Relaxed point defects in NdSb3Se6 (P21/m)

Each is one defect in a periodic cell, named by the atoms that it adds and removes. Nearby atoms may have rearranged, and its site needn't be the most stable one. Unless it was free, the lattice is the bulk crystal's, which may come from another functional.

S in place of one Sb atom (Nd6SSb17Se36, charge +1), relaxed in r2SCAN+rVV10:
60
Lattice="12.0259 0 0.2899 0 12.045 0 -3.0856 0 11.6801" pbc="T T T"
Nd 2.153 1.006 0.434
Nd 2.119 5.009 0.435
Nd 2.117 9.048 0.432
Se 4.437 3.001 0.79
Se 4.528 7.02 0.8
Se 4.434 11.038 0.793
Se 11.277 0.999 1.617
Se 11.195 5.013 1.654
Se 11.196 9.028 1.651
S 7.089 1.004 1.85
Sb 6.556 5.019 1.904
Sb 6.555 9.031 1.905
Se 8.274 2.812 2.586
Se 8.223 7.022 2.582
Se 8.266 11.243 2.596
Se 1.917 7.023 2.733
Se 1.924 3.011 2.759
Se 1.923 11.041 2.758
Sb -0.538 2.98 3.612
Sb -0.562 7.018 3.562
Sb -0.538 11.058 3.614
Se 5.968 1.005 5.037
Sb 2.802 1.004 5.08
Sb 2.759 5.016 5.086
Se 5.98 5.014 5.075
Sb 2.76 9.033 5.087
Se 5.978 9.041 5.078
Se 0.091 0.996 5.449
Se 0.073 5.01 5.418
Se 0.072 9.032 5.418
Se 8.881 7.026 6.547
Se 8.873 3.007 6.559
Se 8.867 11.045 6.561
Sb 6.158 2.992 6.826
Sb 6.15 11.06 6.83
Se 2.987 3.008 6.859
Se 2.988 7.021 6.866
Sb 6.195 7.025 6.855
Se 2.985 11.035 6.859
Sb 9.42 1.005 8.4
Sb 9.479 5.028 8.41
Sb 9.474 9.029 8.403
Se 6.915 1 9.24
Se 7.001 5.021 9.219
Se 6.997 9.024 9.217
Se 0.556 1.001 9.355
Se 0.633 5.04 9.37
Se 0.625 9.007 9.375
Sb 2.226 3.007 10.007
Sb 2.336 7.023 9.973
Sb 2.22 11.04 10.008
Se -2.285 3.022 10.347
Se -2.286 11.035 10.348
Se -2.306 7.025 10.375
Se 4.508 4.979 11.195
Se 4.514 9.078 11.199
Se 4.57 1 11.341
Nd 6.875 3.023 11.541
Nd 6.877 11.017 11.543
Nd 6.774 7.021 11.557

S in place of one Sb atom (Nd6SSb17Se36, charge -1), relaxed in r2SCAN+rVV10:
60
Lattice="12.0259 0 0.2899 0 12.045 0 -3.0856 0 11.6801" pbc="T T T"
Nd 2.156 1.026 0.417
Nd 2.115 5.053 0.406
Nd 2.152 9.09 0.443
Se 4.437 7.048 0.732
Se 4.438 3.041 0.751
Se 4.446 11.061 0.77
Se 11.236 1.014 1.563
Se 11.197 5.078 1.594
Se 11.235 9.111 1.607
Sb 6.636 1.035 2.023
Sb 6.652 5.061 1.978
Sb 6.637 9.079 1.972
Se 1.9 3.028 2.618
Se 8.309 3.045 2.615
Se 8.316 7.065 2.593
Se 8.317 11.068 2.612
Se 1.921 7.052 2.681
Se 2.016 11.1 2.737
Sb -0.545 3.003 3.445
Sb -0.535 7.047 3.54
Sb -0.441 10.987 3.495
Sb 2.756 4.979 4.935
Se 5.787 0.998 5.086
Se 5.972 5.009 5.081
Se 6.063 9.013 5.078
Sb 2.88 8.986 5.204
Se 0.072 5.043 5.301
Se 0.123 1.12 5.435
Se 0.14 9.059 5.404
S 2.352 1.275 5.563
Se 8.875 3.011 6.551
Se 8.891 7.032 6.568
Se 8.967 11.072 6.555
Sb 6.234 2.946 6.804
Se 2.781 3.032 6.797
Se 2.995 6.839 6.789
Sb 6.22 7.008 6.866
Sb 6.09 11.017 6.854
Se 3.35 10.472 7.236
Sb 9.465 0.971 8.412
Sb 9.483 9.096 8.374
Sb 9.491 5.036 8.492
Se 6.967 1.015 9.212
Se 6.989 5.044 9.232
Se 6.994 9.064 9.203
Se 0.617 1.026 9.33
Se 0.607 5.044 9.337
Se 0.586 9.072 9.381
Sb 2.265 3.02 9.989
Sb 2.263 7.065 9.954
Sb 2.304 11.048 9.973
Se -2.338 7.059 10.349
Se -2.333 11.066 10.335
Se -2.338 3.051 10.353
Se 4.475 1.045 11.225
Se 4.483 5.06 11.192
Se 4.474 9.076 11.191
Nd 6.768 3.035 11.534
Nd 6.765 7.058 11.528
Nd 6.76 11.076 11.522

S in place of one Sb atom (Nd6SSb17Se36, atomic moments summing to 0.7 μB), relaxed in r2SCAN+rVV10:
60
Lattice="12.0259 0 0.2899 0 12.045 0 -3.0856 0 11.6801" pbc="T T T"
Nd 2.146 0.994 0.423
Nd 2.188 4.995 0.409
Nd 2.122 9.028 0.392
Se 4.442 7.033 0.729
Se 4.438 2.953 0.789
Se 4.372 11.01 0.757
Se 11.247 0.991 1.628
Se 11.296 5.032 1.614
Se 11.222 9.012 1.614
Sb 6.561 8.937 1.901
S 7.076 0.683 1.951
Sb 6.709 4.949 2.01
Se 8.289 7.047 2.602
Se 8.285 11.001 2.589
Se 1.936 3.011 2.736
Se 8.434 3.152 2.677
Se 1.941 7.033 2.721
Se 1.914 11.031 2.74
Sb -0.569 3.04 3.51
Sb -0.542 7.038 3.542
Sb -0.537 11.069 3.619
Se 5.974 0.998 5.043
Sb 2.763 1.004 5.056
Sb 2.733 5.005 5.061
Se 5.945 5.02 5.097
Sb 2.765 9.03 5.075
Se 5.954 9.027 5.089
Se 0.068 1.004 5.413
Se 0.048 5.029 5.393
Se 0.072 9.03 5.414
Se 8.858 7.018 6.546
Se 8.85 3.001 6.569
Se 8.844 11.055 6.568
Se 2.953 3.001 6.834
Sb 6.152 2.985 6.834
Se 2.969 7.015 6.843
Se 2.971 11.04 6.843
Sb 6.132 11.064 6.833
Sb 6.17 7.017 6.876
Sb 9.39 1.027 8.448
Sb 9.471 5.022 8.421
Sb 9.465 9.035 8.381
Se 6.992 5.002 9.23
Se 6.995 9.019 9.223
Se 0.55 1.008 9.333
Se 6.88 1.002 9.262
Se 0.656 4.98 9.332
Se 0.622 9.02 9.308
Sb 2.248 2.973 10.031
Sb 2.307 7.019 9.962
Sb 2.199 11.047 10.002
Se -2.306 7.003 10.339
Se -2.316 11.036 10.332
Se -2.338 3.012 10.356
Se 4.487 5.005 11.199
Se 4.489 9.033 11.173
Se 4.532 0.933 11.479
Nd 6.78 7.012 11.535
Nd 6.854 10.997 11.537
Nd 6.793 3.024 11.6

S in place of one Sb atom (Nd6SSb17Se36, charge +1), relaxed in HSE06:
60
Lattice="12.0259 0 0.2899 0 12.045 0 -3.0856 0 11.6801" pbc="T T T"
Nd 2.202 1.011 0.431
Nd 2.2 5.006 0.398
Nd 2.203 9.06 0.396
Se 4.479 3.007 0.744
Se 4.446 7.027 0.729
Se 4.478 11.042 0.744
Se 11.326 1.002 1.575
Se 11.324 5.016 1.614
Se 11.329 9.032 1.609
Sb 6.74 1.01 1.994
Sb 6.723 5.028 1.983
Sb 6.723 9.038 1.981
Se 8.366 3.024 2.611
Se 8.361 7.03 2.615
Se 8.367 11.035 2.612
Se 1.986 3.028 2.693
Se 1.984 11.033 2.696
Se 1.972 7.028 2.783
Sb -0.5 3.071 3.344
Sb -0.505 10.974 3.338
Sb -0.524 7.023 3.526
Sb 2.667 5.022 4.975
Sb 2.662 9.044 4.972
Se 6.014 1.005 5.125
Se 5.962 5.011 5.155
Se 5.96 9.048 5.157
Se 0.102 1.001 5.347
Se 0.054 5.005 5.309
Se 0.05 9.045 5.31
S 2.333 1.008 5.424
Se 2.831 2.758 6.737
Se 8.872 3.026 6.674
Se 2.925 7.026 6.718
Se 8.822 7.032 6.668
Se 8.862 11.036 6.677
Se 2.827 11.29 6.731
Sb 6.254 2.973 6.853
Sb 6.154 7.027 6.881
Sb 6.242 11.078 6.857
Sb 9.483 1.011 8.55
Sb 9.438 5.048 8.511
Sb 9.436 9.024 8.505
Se 7.022 1.004 9.3
Se 0.621 5.016 9.349
Se 6.996 5.021 9.314
Se 0.626 9.043 9.346
Se 6.996 9.027 9.314
Se 0.621 1.006 9.394
Sb 2.26 3.009 10.001
Sb 2.251 7.026 9.977
Sb 2.263 11.044 10.003
Se -2.315 3.009 10.396
Se -2.337 7.03 10.439
Se -2.314 11.053 10.397
Se 4.526 1.011 11.232
Se 4.516 5.026 11.231
Se 4.518 9.041 11.231
Nd 6.787 3.007 11.548
Nd 6.787 11.042 11.548
Nd 6.756 7.023 11.559

S in place of one Sb atom (Nd6SSb17Se36, atomic moments summing to 0.7 μB), loosely relaxed in HSE06:
60
Lattice="12.0259 0 0.2899 0 12.045 0 -3.0856 0 11.6801" pbc="T T T"
Nd 2.196 1.011 0.404
Nd 2.163 5.022 0.397
Nd 2.198 9.073 0.427
Se 4.475 3.008 0.734
Se 4.455 7.026 0.738
Se 4.478 11.04 0.75
Se 11.298 1.025 1.553
Se 11.264 5.009 1.561
Se 11.31 9.107 1.606
Sb 6.7 1.013 1.997
Sb 6.72 5.037 1.985
Sb 6.698 9.052 1.965
Se 1.964 3.022 2.593
Se 8.36 3.021 2.604
Se 8.355 7.041 2.597
Se 8.346 11.046 2.602
Se 1.953 7.03 2.658
Se 2.013 11.077 2.681
Sb -0.501 3.062 3.278
Sb -0.44 10.933 3.368
Sb -0.463 7.065 3.559
Sb 2.709 5.037 4.937
Se 5.991 4.996 5.145
Se 6.06 9.001 5.133
Se 5.881 0.988 5.156
Sb 2.893 9.009 5.153
Se 0.075 5.041 5.254
Se 0.166 9.047 5.315
Se 0.055 1.208 5.395
S 2.22 1.37 5.485
Se 8.851 3.011 6.667
Se 2.954 6.898 6.75
Se 8.853 7.029 6.658
Se 8.894 11.024 6.663
Se 2.731 3.043 6.762
Sb 6.243 2.951 6.852
Sb 6.214 6.994 6.882
Sb 6.022 11.007 6.874
Se 3.235 10.64 7.055
Sb 9.415 9.076 8.438
Sb 9.441 0.936 8.488
Sb 9.45 5.021 8.562
Se 0.631 0.983 9.347
Se 6.979 0.987 9.274
Se 6.989 5.035 9.307
Se 6.981 9.037 9.301
Se 0.609 5.018 9.358
Se 0.598 9.031 9.384
Sb 2.24 2.993 9.993
Sb 2.24 7.025 9.984
Sb 2.28 11.008 9.982
Se -2.326 3.024 10.375
Se -2.343 11.059 10.387
Se -2.356 7.03 10.459
Se 4.498 1.02 11.237
Se 4.509 5.031 11.228
Se 4.503 9.048 11.217
Nd 6.776 3.003 11.521
Nd 6.761 11.063 11.537
Nd 6.747 7.035 11.555

S in place of one Sb atom (Nd6SSb17Se36, charge -1), relaxed in HSE06:
60
Lattice="12.0259 0 0.2899 0 12.045 0 -3.0856 0 11.6801" pbc="T T T"
Nd 2.15 1.029 0.399
Nd 2.104 5.05 0.391
Nd 2.155 9.091 0.419
Se 4.425 3.041 0.742
Se 4.424 7.048 0.728
Se 4.437 11.063 0.749
Se 11.255 1.011 1.551
Se 11.202 5.082 1.576
Se 11.258 9.114 1.59
Sb 6.674 1.039 1.988
Sb 6.692 5.062 1.956
Sb 6.682 9.079 1.951
Se 1.898 3.033 2.571
Se 8.317 3.045 2.59
Se 1.916 7.048 2.619
Se 8.326 7.067 2.576
Se 8.324 11.075 2.586
Se 2.007 11.084 2.664
Sb -0.52 3.006 3.386
Sb -0.414 10.959 3.443
Sb -0.502 7.033 3.485
Sb 2.743 4.993 4.934
Se 5.853 0.993 5.147
Se 6.003 5.001 5.133
Se 6.11 9.008 5.121
Se 0.096 5.044 5.226
Sb 2.884 8.955 5.183
Se 0.178 9.045 5.322
Se 0.137 1.154 5.353
S 2.344 1.318 5.533
Se 8.847 3.018 6.641
Se 8.926 11.062 6.631
Se 8.867 7.034 6.651
Sb 6.237 2.952 6.838
Se 2.743 3.072 6.765
Se 2.973 6.842 6.756
Sb 6.232 7.006 6.873
Sb 6.054 10.995 6.873
Se 3.315 10.436 7.187
Sb 9.425 0.963 8.447
Sb 9.44 9.107 8.425
Sb 9.454 5.046 8.557
Se 6.973 1.018 9.27
Se 6.986 5.045 9.287
Se 6.992 9.058 9.263
Se 0.611 1.023 9.353
Se 0.595 5.046 9.361
Se 0.587 9.069 9.385
Sb 2.224 3.026 10.009
Sb 2.225 7.06 9.982
Sb 2.265 11.046 9.993
Se -2.348 3.054 10.37
Se -2.346 7.06 10.374
Se -2.348 11.069 10.353
Se 4.49 1.05 11.233
Se 4.5 5.06 11.207
Se 4.491 9.075 11.204
Nd 6.78 3.034 11.546
Nd 6.773 7.055 11.54
Nd 6.768 11.078 11.533
